Relaxed structures: Pd2Al with Sb on 2 of 8 Al sites

The cell and atoms relaxed within their starting symmetry. The learned potential PET-MAD chose the sites of any additives.

The crystal (Al6Pd16Sb2), relaxed in r2SCAN:
{"group": "Cm", "cell": {"a": 11.121, "b": 8.21, "c": 9.677, "beta": 125.07}, "sites": [["Al", "2a", 0.2126, 0.5, 0.8883], ["Al", "2a", 0.3291, 0, 0.6091], ["Al", "4b", 0.0359, 0.2495, 0.1152], ["Al", "4b", 0.421, 0.2502, 0.3848], ["Pd", "2a", 0.0127, 0.5, 0.9383], ["Pd", "2a", 0.0155, 0, 0.95], ["Pd", "2a", 0.0668, 0.5, 0.5567], ["Pd", "2a", 0.0738, 0, 0.5555], ["Pd", "2a", 0.2472, 0.5, 0.2897], ["Pd", "2a", 0.2514, 0, 0.2973], ["Pd", "2a", 0.4544, 0.5, 0.2044], ["Pd", "2a", 0.4573, 0, 0.2096], ["Pd", "4b", 0.0004, 0.2591, 0.6993], ["Pd", "4b", 0.1691, 0.2451, 0.4303], ["Pd", "4b", 0.2381, 0.2549, 0.069], ["Pd", "4b", 0.3012, 0.2566, 0.8009], ["Sb", "2a", 0.2212, 0, 0.8904], ["Sb", "2a", 0.3264, 0.5, 0.6117]]}
